Relaxed structures from a DFT study of interstitial vanadium inside the layer in free-standing monolayer 2H-MoSe2

They can include metastable forms and reference structures, such as a clean host or a free molecule. Learned potentials proposed many of the starting structures, and made any amorphous part.

A slab (Mo36Se72V, charge -2, net moment 3 μB), relaxed in r2SCAN+rVV10:
109
Lattice="19.822 0 0 -9.911 17.1663 0 0 0 19" pbc="T T F"
Se 7.744 15.915 7.355
Se 16.528 1.986 7.939
Se 6.488 13.214 7.89
Se 9.985 13.32 7.938
Se 4.777 16.177 7.89
Se 13.169 1.91 7.988
Se -1.621 4.834 8.026
Se 11.532 4.763 8.026
Se 14.855 4.79 7.984
Se 9.892 7.604 8.025
Se 13.206 7.624 7.995
Se -3.293 7.655 7.993
Se 0.015 7.661 8.049
Se 4.919 10.445 8.016
Se 8.24 10.448 7.988
Se -4.927 10.485 7.993
Se -1.634 10.499 8.018
Se 1.642 10.483 8.033
Se 11.577 10.469 7.984
Se -6.534 13.343 8.026
Se -3.267 13.347 8.049
Se -0.01 13.345 8.033
Se 3.237 13.312 7.98
Se 1.595 16.202 8.016
Se 6.565 1.901 8.148
Se 9.869 1.904 8.068
Se 0.058 2.022 8.131
Se 4.93 4.734 8.148
Se 8.222 4.746 8.094
Se 1.68 4.855 8.087
Se 3.308 7.634 8.084
Se 6.584 7.593 8.068
Se -8.127 16.203 8.13
Se -4.864 16.192 8.087
Se -1.644 16.212 8.084
Se 3.254 1.877 8.295
V 9.413 16.874 8.648
Mo 8.177 14.235 9.417
Mo 6.507 17.13 9.417
Mo 14.849 2.859 9.611
Mo -3.315 5.762 9.648
Mo -4.956 8.582 9.648
Mo -6.577 11.413 9.648
Mo 6.576 11.416 9.637
Mo 9.901 11.429 9.61
Mo 4.915 14.281 9.574
Mo 3.265 17.152 9.638
Mo 11.553 2.859 9.683
Mo -1.697 2.962 9.698
Mo 9.904 5.717 9.704
Mo 13.207 5.722 9.655
Mo 0.01 5.8 9.736
Mo -1.657 8.609 9.68
Mo 1.651 8.616 9.72
Mo 4.956 8.599 9.721
Mo 8.253 8.575 9.682
Mo 11.56 8.575 9.655
Mo -3.283 11.425 9.68
Mo 0.005 11.446 9.693
Mo 3.293 11.441 9.676
Mo -8.192 14.215 9.698
Mo -4.882 14.273 9.736
Mo -1.623 14.286 9.72
Mo 1.644 14.296 9.676
Mo 0.015 17.157 9.721
Mo 8.254 2.85 9.762
Mo 4.953 2.858 9.837
Mo 6.596 5.722 9.762
Mo 3.3 5.781 9.784
Mo -3.253 17.132 9.784
Mo 1.61 3.133 9.881
Mo -6.39 16.993 9.881
Mo 0.951 0.548 10.256
Se 8.468 16.332 10.82
Se 16.496 1.815 11.206
Se 6.626 13.397 11.209
Se 9.821 13.378 11.206
Se 5.005 16.204 11.209
Se 13.236 1.896 11.298
Se 14.865 4.749 11.288
Se 11.579 4.769 11.336
Se -1.713 4.856 11.343
Se -3.325 7.645 11.318
Se 9.92 7.642 11.336
Se 13.213 7.628 11.308
Se -4.952 10.463 11.317
Se -1.648 10.491 11.348
Se 4.962 10.528 11.346
Se 8.261 10.513 11.298
Se 11.546 10.498 11.288
Se -6.561 13.253 11.343
Se 3.329 13.365 11.306
Se 1.688 16.198 11.346
Se 3.248 1.874 11.448
Se 9.944 1.902 11.38
Se 8.276 4.777 11.396
Se -0.026 7.701 11.374
Se 3.312 7.707 11.403
Se 6.62 7.659 11.379
Se 1.658 10.523 11.362
Se -3.253 13.291 11.374
Se 0.032 13.339 11.362
Se -1.579 16.18 11.404
Se 6.63 1.89 11.453
Se 4.953 4.796 11.452
Se 1.645 4.98 11.515
Se -4.774 16.1 11.515
Se -0.103 2.275 11.645
Se -7.989 15.939 11.645

A slab (Mo36Se72V, net moment 1 μB), relaxed in r2SCAN+rVV10:
109
Lattice="19.822 0 0 -9.911 17.1663 0 0 0 19" pbc="T T F"
Se 7.922 16.408 6.824
V 8.998 15.786 8.62
Se 9.885 13.397 8.737
Se -8.312 16.212 8.737
Se 16.574 1.846 8.787
Se -0.017 1.877 8.825
Se 3.285 1.925 8.787
Se 6.605 1.913 8.761
Se 9.923 1.904 8.755
Se 13.243 1.891 8.756
Se 14.886 4.744 8.763
Se -1.646 4.751 8.787
Se 1.644 4.757 8.792
Se 4.952 4.771 8.777
Se 8.26 4.768 8.761
Se 11.572 4.76 8.755
Se -3.302 7.624 8.763
Se 0 7.625 8.777
Se 3.302 7.63 8.781
Se 6.603 7.632 8.777
Se 9.905 7.628 8.761
Se 13.216 7.621 8.755
Se -4.965 10.493 8.755
Se -1.654 10.492 8.764
Se 1.656 10.492 8.777
Se 4.961 10.503 8.792
Se 8.234 10.498 8.787
Se 11.539 10.497 8.766
Se -6.622 13.36 8.76
Se -3.31 13.359 8.755
Se 0.006 13.352 8.763
Se 3.322 13.355 8.787
Se 6.625 13.381 8.825
Se -4.973 16.23 8.766
Se -1.644 16.216 8.755
Se 1.682 16.208 8.763
Se 5.037 16.195 8.787
Mo 3.28 0.011 10.433
Mo 6.61 0.004 10.412
Mo 14.887 2.835 10.423
Mo 4.957 2.86 10.431
Mo 8.267 2.858 10.415
Mo 11.579 2.852 10.411
Mo -3.303 5.718 10.425
Mo -0.002 5.724 10.443
Mo 3.303 5.723 10.438
Mo 6.612 5.719 10.428
Mo 9.918 5.716 10.415
Mo 13.224 5.71 10.412
Mo -1.657 8.586 10.424
Mo 1.648 8.586 10.435
Mo 4.954 8.583 10.438
Mo 8.261 8.582 10.431
Mo 11.561 8.579 10.412
Mo 14.862 8.583 10.412
Mo -3.313 11.45 10.412
Mo -0.005 11.447 10.424
Mo 3.3 11.445 10.443
Mo 13.202 11.45 10.411
Mo 9.889 11.459 10.433
Mo -4.967 14.313 10.411
Mo -1.654 14.309 10.412
Mo 1.655 14.307 10.425
Mo 11.552 14.311 10.43
Mo 6.72 17.102 10.432
Mo 0.015 17.164 10.412
Mo 3.336 17.162 10.423
Mo -1.645 2.849 10.459
Mo 1.647 2.864 10.47
Mo 6.602 11.447 10.47
Mo 4.969 14.305 10.459
Mo 0.008 0.031 10.552
Mo 8.236 14.282 10.552
Se 3.314 1.902 12.099
Se 6.62 1.904 12.076
Se 9.925 1.903 12.068
Se 13.229 1.899 12.074
Se 16.525 1.852 12.084
Se -1.663 4.777 12.097
Se 1.654 4.786 12.106
Se 4.962 4.767 12.089
Se 8.271 4.761 12.076
Se 11.573 4.758 12.068
Se 14.872 4.751 12.075
Se -3.313 7.632 12.076
Se -0.01 7.639 12.091
Se 3.3 7.631 12.094
Se 6.612 7.624 12.089
Se 9.92 7.62 12.076
Se 13.215 7.621 12.067
Se -4.966 10.493 12.067
Se -1.665 10.498 12.076
Se 1.639 10.494 12.091
Se 4.941 10.48 12.106
Se 8.269 10.484 12.099
Se 11.553 10.486 12.069
Se 9.941 13.335 12.128
Se -6.609 13.352 12.07
Se -3.311 13.359 12.067
Se -0.007 13.359 12.076
Se 3.29 13.357 12.098
Se -8.23 16.195 12.128
Se -4.956 16.223 12.069
Se -1.645 16.216 12.067
Se 1.67 16.217 12.075
Se 5.006 16.234 12.084
Se -0.008 1.962 12.171
Se 6.556 13.331 12.172
Se 8.281 16.2 12.176

A slab (Mo36Se72V, net moment 1 μB), relaxed in HSE06:
109
Lattice="19.6876 0 0 -9.8438 17.05 0 0 0 19" pbc="T T F"
Se 7.896 16.282 6.755
V 8.911 15.694 8.597
Se 9.856 1.891 8.846
Se 13.153 1.878 8.846
Se 11.494 4.728 8.846
Se 13.127 7.569 8.847
Se -4.93 10.421 8.847
Se -6.579 13.271 8.849
Se -3.287 13.268 8.847
Se 9.813 13.295 8.831
Se -8.249 16.113 8.831
Se -1.632 16.106 8.847
Se 16.466 1.832 8.879
Se -0.015 1.877 8.905
Se 3.265 1.917 8.877
Se 6.561 1.901 8.852
Se -1.634 4.719 8.882
Se 1.634 4.73 8.884
Se 4.918 4.741 8.869
Se 8.204 4.736 8.853
Se 14.786 4.713 8.855
Se -3.278 7.572 8.857
Se 0 7.574 8.872
Se 3.279 7.579 8.875
Se 6.557 7.579 8.869
Se 9.837 7.576 8.852
Se -1.642 10.42 8.858
Se 1.644 10.421 8.872
Se 4.924 10.428 8.884
Se 8.175 10.422 8.877
Se 11.462 10.424 8.855
Se 0.006 13.261 8.857
Se 3.299 13.264 8.882
Se 6.57 13.283 8.905
Se -4.937 16.12 8.854
Se 1.671 16.097 8.855
Se 5.006 16.082 8.879
Mo 3.261 0.015 10.512
Mo 6.565 0.004 10.496
Mo -1.633 2.827 10.544
Mo 4.925 2.843 10.515
Mo 8.212 2.839 10.499
Mo 11.501 2.832 10.494
Mo 14.787 2.815 10.506
Mo -3.281 5.679 10.511
Mo -0.001 5.686 10.531
Mo 3.281 5.685 10.525
Mo 6.567 5.681 10.514
Mo 9.851 5.677 10.499
Mo 13.134 5.671 10.496
Mo -1.646 8.528 10.512
Mo 1.637 8.528 10.524
Mo 4.92 8.524 10.525
Mo 8.204 8.522 10.515
Mo 11.482 8.521 10.496
Mo 14.761 8.525 10.497
Mo -3.291 11.372 10.498
Mo -0.005 11.37 10.511
Mo 3.279 11.367 10.53
Mo 9.821 11.377 10.512
Mo 13.112 11.373 10.493
Mo -4.934 14.217 10.493
Mo -1.643 14.212 10.497
Mo 1.645 14.21 10.511
Mo 4.939 14.209 10.544
Mo 11.468 14.218 10.506
Mo 0.016 17.048 10.496
Mo 3.316 17.045 10.506
Mo 6.668 16.99 10.522
Mo 0.002 0.045 10.621
Mo 1.637 2.849 10.551
Mo 6.554 11.367 10.551
Mo 8.165 14.184 10.621
Se 9.858 1.891 12.145
Se 13.14 1.886 12.15
Se 11.495 4.726 12.145
Se 13.125 7.57 12.144
Se -4.934 10.423 12.144
Se 11.474 10.417 12.144
Se -6.57 13.266 12.141
Se -3.291 13.27 12.144
Se -4.925 16.114 12.144
Se -1.634 16.107 12.144
Se 16.412 1.839 12.164
Se -0.002 1.94 12.245
Se 3.292 1.89 12.173
Se 6.575 1.891 12.153
Se -1.651 4.743 12.176
Se 4.93 4.735 12.168
Se 8.216 4.729 12.153
Se 14.77 4.718 12.152
Se 1.644 4.754 12.186
Se -3.292 7.581 12.155
Se -0.01 7.587 12.172
Se 3.278 7.58 12.174
Se 6.568 7.572 12.168
Se 9.853 7.568 12.153
Se -1.654 10.428 12.155
Se 1.628 10.424 12.172
Se 4.908 10.408 12.186
Se 8.212 10.412 12.173
Se 6.522 13.24 12.245
Se 9.867 13.247 12.194
Se -0.008 13.269 12.155
Se 3.27 13.267 12.176
Se -8.179 16.09 12.194
Se 1.659 16.109 12.152
Se 4.973 16.126 12.164
Se 8.226 16.089 12.237

A slab (Mo36Se72V, charge -1, net moment 2 μB), relaxed in HSE06:
109
Lattice="19.6876 0 0 -9.8438 17.05 0 0 0 19" pbc="T T F"
Se 0 2.141 7.729
Se -6.369 13.137 7.748
Se 6.369 13.136 7.748
Se 4.926 4.744 7.849
Se 8.206 4.733 7.85
Se 11.482 4.733 7.85
Se 14.762 4.744 7.849
Se -1.657 4.817 7.842
Se 1.657 4.816 7.843
Se -3.272 7.587 7.839
Se 0 7.604 7.841
Se 3.272 7.587 7.839
Se 6.558 7.568 7.849
Se 13.13 7.568 7.849
Se -4.867 10.37 7.843
Se -1.622 10.412 7.84
Se 1.623 10.412 7.84
Se 4.867 10.37 7.843
Se -3.215 13.24 7.845
Se 3.215 13.24 7.845
Se 0 13.252 7.84
Se -1.629 16.103 7.847
Se 1.629 16.103 7.847
Se 3.272 1.914 7.858
Se 6.56 1.893 7.857
Se 9.844 1.897 7.85
Se 13.128 1.893 7.857
Se 16.417 1.915 7.859
Se 9.844 7.577 7.856
Se 8.184 10.411 7.857
Se 11.504 10.411 7.857
Se 9.844 13.269 7.904
Se -8.162 16.049 7.904
Se 8.163 16.049 7.904
Se -4.897 16.086 7.856
Se 4.898 16.086 7.856
Mo 3.333 0.021 9.5
Mo 9.844 0.003 9.5
Mo 16.356 0.02 9.5
Mo -0.003 0.506 9.5
Mo 8.205 2.842 9.5
Mo 11.483 2.842 9.5
Mo 4.916 2.857 9.5
Mo 14.772 2.857 9.5
Mo -1.633 2.954 9.5
Mo 1.634 2.952 9.5
Mo -3.294 5.721 9.5
Mo 0 5.736 9.5
Mo 3.294 5.721 9.5
Mo 6.566 5.68 9.5
Mo 9.844 5.679 9.5
Mo 13.122 5.68 9.5
Mo -4.9 8.5 9.5
Mo -1.635 8.533 9.5
Mo 1.635 8.533 9.5
Mo 4.901 8.5 9.5
Mo 8.189 8.517 9.5
Mo 11.499 8.518 9.5
Mo -6.473 11.32 9.5
Mo -3.241 11.344 9.5
Mo 3.242 11.344 9.5
Mo 6.473 11.32 9.5
Mo 9.844 11.323 9.5
Mo 0 11.362 9.5
Mo -7.822 13.988 9.5
Mo 7.823 13.988 9.5
Mo -4.847 14.152 9.5
Mo -1.608 14.204 9.5
Mo 1.609 14.204 9.5
Mo 4.848 14.151 9.5
V 9.844 15.218 9.5
Mo -3.264 17.037 9.5
Mo 3.264 17.037 9.5
Se 3.271 1.914 11.142
Se 6.56 1.893 11.143
Se 13.128 1.893 11.143
Se 16.417 1.915 11.142
Se 9.844 7.577 11.144
Se 8.184 10.411 11.144
Se 11.504 10.411 11.143
Se 9.844 13.269 11.097
Se -8.162 16.049 11.097
Se 8.163 16.049 11.097
Se -4.898 16.086 11.145
Se 4.898 16.086 11.145
Se 9.844 1.897 11.151
Se 4.926 4.744 11.151
Se 8.206 4.733 11.151
Se 11.482 4.733 11.151
Se 14.762 4.744 11.152
Se -1.657 4.817 11.158
Se 1.657 4.815 11.158
Se -3.272 7.587 11.162
Se 0 7.604 11.16
Se 3.272 7.587 11.162
Se 6.558 7.568 11.151
Se 13.13 7.568 11.152
Se -4.867 10.37 11.158
Se -1.622 10.412 11.16
Se 1.623 10.412 11.16
Se 4.867 10.369 11.158
Se -3.215 13.24 11.156
Se 3.215 13.24 11.156
Se 0 13.252 11.161
Se -1.629 16.103 11.153
Se 1.629 16.103 11.153
Se 0 2.141 11.271
Se -6.369 13.137 11.253
Se 6.369 13.136 11.253

A slab (Mo36Se72V, charge +1), relaxed in rev-vdW-DF2:
109
Lattice="19.8217 0 0 -9.9108 17.1661 0 0 0 19" pbc="T T F"
Se 0 2.105 7.709
Se -6.436 13.252 7.709
Se 6.436 13.252 7.71
Se 3.309 1.929 7.831
Se 6.613 1.911 7.83
Se 9.911 1.912 7.824
Se 13.208 1.911 7.83
Se 16.513 1.929 7.831
Se -1.669 4.822 7.824
Se 1.669 4.822 7.824
Se 4.965 4.775 7.823
Se 8.263 4.766 7.824
Se 11.559 4.766 7.824
Se 14.857 4.775 7.823
Se -3.299 7.632 7.818
Se 0 7.643 7.82
Se 3.299 7.632 7.818
Se 6.606 7.618 7.823
Se 9.911 7.622 7.83
Se 13.216 7.618 7.823
Se -4.918 10.449 7.824
Se 4.918 10.449 7.824
Se -1.64 10.483 7.82
Se 1.64 10.483 7.82
Se 8.243 10.475 7.831
Se 11.579 10.475 7.831
Se -3.249 13.339 7.824
Se 0 13.346 7.818
Se 3.248 13.339 7.824
Se -4.934 16.206 7.831
Se -1.641 16.217 7.823
Se 1.641 16.217 7.823
Se 4.934 16.206 7.831
Se 9.911 13.342 7.872
Se -8.251 16.217 7.872
Se 8.251 16.217 7.872
Mo 3.35 0.027 9.5
Mo 9.911 0.007 9.5
Mo 16.472 0.027 9.5
Mo 0 0.433 9.5
Mo -1.649 2.924 9.5
Mo 1.648 2.924 9.5
Mo 4.959 2.875 9.5
Mo 8.264 2.864 9.5
Mo 11.558 2.864 9.5
Mo 14.862 2.875 9.5
Mo 3.319 5.744 9.5
Mo 6.614 5.718 9.5
Mo 9.911 5.717 9.5
Mo 13.208 5.718 9.5
Mo 16.503 5.744 9.5
Mo 0 5.751 9.5
Mo -1.65 8.584 9.5
Mo 1.65 8.584 9.5
Mo 4.944 8.559 9.5
Mo 8.249 8.573 9.5
Mo 11.573 8.572 9.5
Mo 14.877 8.559 9.5
Mo -6.551 11.415 9.5
Mo -3.279 11.43 9.5
Mo 0 11.441 9.5
Mo 3.279 11.43 9.5
Mo 6.551 11.416 9.5
Mo 9.911 11.391 9.5
Mo -7.884 14.088 9.5
Mo 7.884 14.089 9.5
Mo -4.903 14.271 9.5
Mo -1.626 14.308 9.5
Mo 1.625 14.308 9.5
Mo 4.902 14.271 9.5
V 9.911 15.259 9.5
Mo -3.289 17.162 9.5
Mo 3.289 17.162 9.5
Se 9.911 13.342 11.128
Se -8.251 16.217 11.128
Se 8.251 16.217 11.128
Se 3.309 1.929 11.169
Se 6.613 1.911 11.17
Se 9.911 1.912 11.176
Se 13.208 1.911 11.17
Se 16.513 1.929 11.169
Se -1.669 4.822 11.176
Se 1.669 4.822 11.176
Se 4.965 4.775 11.177
Se 8.263 4.766 11.176
Se 11.559 4.766 11.176
Se 14.857 4.775 11.177
Se -3.299 7.632 11.182
Se 0 7.643 11.179
Se 3.299 7.632 11.182
Se 6.606 7.618 11.177
Se 9.911 7.622 11.17
Se 13.216 7.618 11.177
Se -4.917 10.449 11.176
Se 4.917 10.448 11.176
Se -1.64 10.483 11.179
Se 1.64 10.483 11.179
Se 8.243 10.475 11.169
Se 11.579 10.475 11.169
Se -3.248 13.339 11.176
Se 0 13.346 11.182
Se 3.248 13.339 11.176
Se -4.934 16.206 11.169
Se -1.641 16.217 11.177
Se 1.641 16.217 11.177
Se 4.934 16.206 11.169
Se 0 2.106 11.29
Se -6.436 13.252 11.29
Se 6.435 13.252 11.291

A slab (Mo36Se72V, net moment 1 μB), relaxed in rev-vdW-DF2:
109
Lattice="19.8217 0 0 -9.9108 17.1661 0 0 0 19" pbc="T T F"
Se 0.002 2.114 7.711
Se -6.426 13.246 7.711
Se 6.426 13.245 7.709
Se 3.304 1.928 7.832
Se 6.609 1.906 7.834
Se 9.912 1.909 7.827
Se 13.215 1.906 7.834
Se 16.521 1.928 7.832
Se -1.665 4.828 7.824
Se 1.668 4.827 7.824
Se 4.963 4.773 7.825
Se 8.264 4.764 7.826
Se 11.561 4.764 7.826
Se 14.861 4.773 7.825
Se -3.295 7.632 7.818
Se 0.001 7.646 7.819
Se 3.297 7.632 7.818
Se 6.606 7.618 7.824
Se 9.912 7.626 7.832
Se 13.219 7.618 7.825
Se -4.909 10.445 7.824
Se 4.911 10.445 7.824
Se -1.635 10.48 7.819
Se 1.636 10.479 7.819
Se 8.24 10.478 7.829
Se 11.584 10.479 7.831
Se -3.243 13.332 7.825
Se 0.001 13.341 7.819
Se 3.243 13.332 7.824
Se -4.935 16.199 7.832
Se -1.641 16.213 7.826
Se 1.644 16.213 7.826
Se 4.939 16.198 7.832
Se 9.912 13.346 7.876
Se -8.253 16.215 7.879
Se 8.257 16.215 7.879
Mo 3.353 0.026 9.501
Mo 9.912 0.004 9.502
Mo 16.473 0.026 9.501
Mo 0.001 0.438 9.501
Mo -1.637 2.936 9.501
Mo 1.641 2.934 9.501
Mo 4.956 2.875 9.501
Mo 8.263 2.861 9.501
Mo 11.561 2.861 9.501
Mo 14.869 2.874 9.501
Mo -3.316 5.747 9.501
Mo 3.318 5.746 9.5
Mo 6.614 5.717 9.5
Mo 9.912 5.717 9.5
Mo 13.211 5.717 9.5
Mo 0.001 5.761 9.5
Mo -4.939 8.557 9.501
Mo -1.646 8.584 9.501
Mo 1.648 8.584 9.5
Mo 4.941 8.556 9.5
Mo 8.246 8.574 9.499
Mo 11.578 8.574 9.5
Mo -6.535 11.415 9.5
Mo -3.269 11.422 9.501
Mo 0.001 11.437 9.501
Mo 3.27 11.422 9.5
Mo 6.539 11.414 9.499
Mo 9.911 11.389 9.499
Mo -7.876 14.083 9.501
Mo 7.877 14.084 9.499
Mo -4.896 14.256 9.502
Mo -1.622 14.302 9.502
Mo 1.623 14.302 9.502
Mo 4.896 14.253 9.5
V 9.912 15.256 9.5
Mo -3.289 17.156 9.502
Mo 3.292 17.155 9.501
Se 9.91 13.345 11.123
Se -8.254 16.213 11.123
Se 8.256 16.212 11.122
Se 3.304 1.928 11.17
Se 6.609 1.906 11.168
Se 9.912 1.91 11.176
Se 13.215 1.906 11.168
Se 16.522 1.928 11.17
Se -1.665 4.829 11.177
Se 1.668 4.828 11.177
Se 4.963 4.774 11.176
Se 8.264 4.765 11.175
Se 11.56 4.765 11.175
Se 14.861 4.774 11.176
Se -3.296 7.632 11.183
Se 0.001 7.646 11.182
Se 3.298 7.632 11.182
Se 6.606 7.618 11.175
Se 9.912 7.627 11.167
Se 13.218 7.618 11.176
Se -4.909 10.445 11.177
Se 4.912 10.445 11.175
Se -1.635 10.479 11.183
Se 1.637 10.479 11.183
Se 8.241 10.478 11.169
Se 11.583 10.479 11.169
Se -3.244 13.332 11.177
Se 0.001 13.341 11.184
Se 3.244 13.331 11.177
Se -4.936 16.198 11.171
Se -1.641 16.213 11.177
Se 1.644 16.213 11.177
Se 4.939 16.197 11.169
Se 0.002 2.114 11.291
Se -6.427 13.245 11.291
Se 6.428 13.244 11.29

A slab (Mo36Se72V, charge -1, net moment 2 μB), relaxed in rev-vdW-DF2:
109
Lattice="19.8217 0 0 -9.9108 17.1661 0 0 0 19" pbc="T T F"
Se 0 2.136 7.705
Se -6.423 13.235 7.715
Se 6.423 13.236 7.719
Se 3.295 1.93 7.832
Se 6.604 1.908 7.835
Se 9.911 1.913 7.828
Se 13.219 1.908 7.837
Se 16.527 1.93 7.834
Se -1.667 4.843 7.822
Se 1.667 4.844 7.822
Se 4.959 4.779 7.827
Se 8.262 4.769 7.828
Se 11.56 4.768 7.828
Se 14.863 4.778 7.828
Se -3.294 7.639 7.818
Se 3.295 7.64 7.818
Se 6.603 7.625 7.828
Se 9.911 7.634 7.836
Se 13.218 7.624 7.827
Se 0 7.656 7.819
Se -4.904 10.446 7.822
Se 4.904 10.447 7.824
Se -1.633 10.485 7.818
Se 1.634 10.485 7.82
Se 8.24 10.488 7.834
Se 11.58 10.487 7.833
Se -3.241 13.334 7.823
Se 0.001 13.345 7.819
Se 3.242 13.334 7.826
Se -4.937 16.198 7.831
Se -1.642 16.216 7.826
Se 1.643 16.215 7.827
Se 4.937 16.198 7.835
Se 9.91 13.365 7.876
Se -8.24 16.177 7.884
Se 8.239 16.177 7.886
Mo 3.35 0.026 9.5
Mo 9.911 0.006 9.502
Mo 16.471 0.026 9.502
Mo 0.001 0.492 9.499
Mo 4.949 2.879 9.5
Mo 8.26 2.864 9.501
Mo 11.561 2.864 9.502
Mo 14.873 2.879 9.502
Mo -1.643 2.961 9.501
Mo 1.643 2.962 9.5
Mo 6.611 5.722 9.501
Mo 9.911 5.721 9.501
Mo 13.211 5.722 9.501
Mo -3.315 5.758 9.501
Mo 0 5.773 9.501
Mo 3.315 5.759 9.501
Mo -4.935 8.561 9.501
Mo -1.646 8.592 9.501
Mo 1.646 8.592 9.502
Mo 4.935 8.561 9.502
Mo 8.244 8.58 9.502
Mo 11.578 8.58 9.501
Mo -6.525 11.407 9.5
Mo -3.265 11.425 9.501
Mo 0 11.442 9.502
Mo 3.265 11.425 9.503
Mo 6.525 11.407 9.503
Mo 9.911 11.403 9.501
Mo -7.867 14.088 9.5
Mo 7.867 14.089 9.503
Mo -4.89 14.253 9.5
Mo -1.621 14.304 9.501
Mo 1.621 14.304 9.502
Mo 4.89 14.253 9.503
V 9.911 15.305 9.502
Mo -3.29 17.156 9.5
Mo 3.29 17.156 9.503
Se 9.911 13.365 11.127
Se -8.238 16.177 11.117
Se 8.24 16.177 11.119
Se 3.294 1.93 11.168
Se 6.603 1.908 11.165
Se 9.91 1.913 11.175
Se 13.218 1.908 11.167
Se 16.528 1.93 11.17
Se -1.667 4.843 11.18
Se 1.667 4.842 11.18
Se 4.959 4.778 11.175
Se 8.261 4.768 11.175
Se 11.56 4.769 11.175
Se 14.863 4.779 11.176
Se -3.295 7.64 11.185
Se 3.294 7.639 11.185
Se 6.604 7.624 11.176
Se 9.911 7.634 11.167
Se 13.218 7.624 11.175
Se 0 7.656 11.184
Se -4.904 10.447 11.179
Se 4.904 10.446 11.181
Se -1.634 10.485 11.184
Se 1.633 10.485 11.185
Se 8.242 10.487 11.17
Se 11.581 10.488 11.168
Se -3.242 13.334 11.177
Se -0.001 13.345 11.185
Se 3.241 13.334 11.18
Se -4.938 16.198 11.168
Se -1.643 16.216 11.176
Se 1.642 16.216 11.177
Se 4.938 16.199 11.171
Se 0.001 2.135 11.295
Se -6.423 13.236 11.284
Se 6.423 13.236 11.288
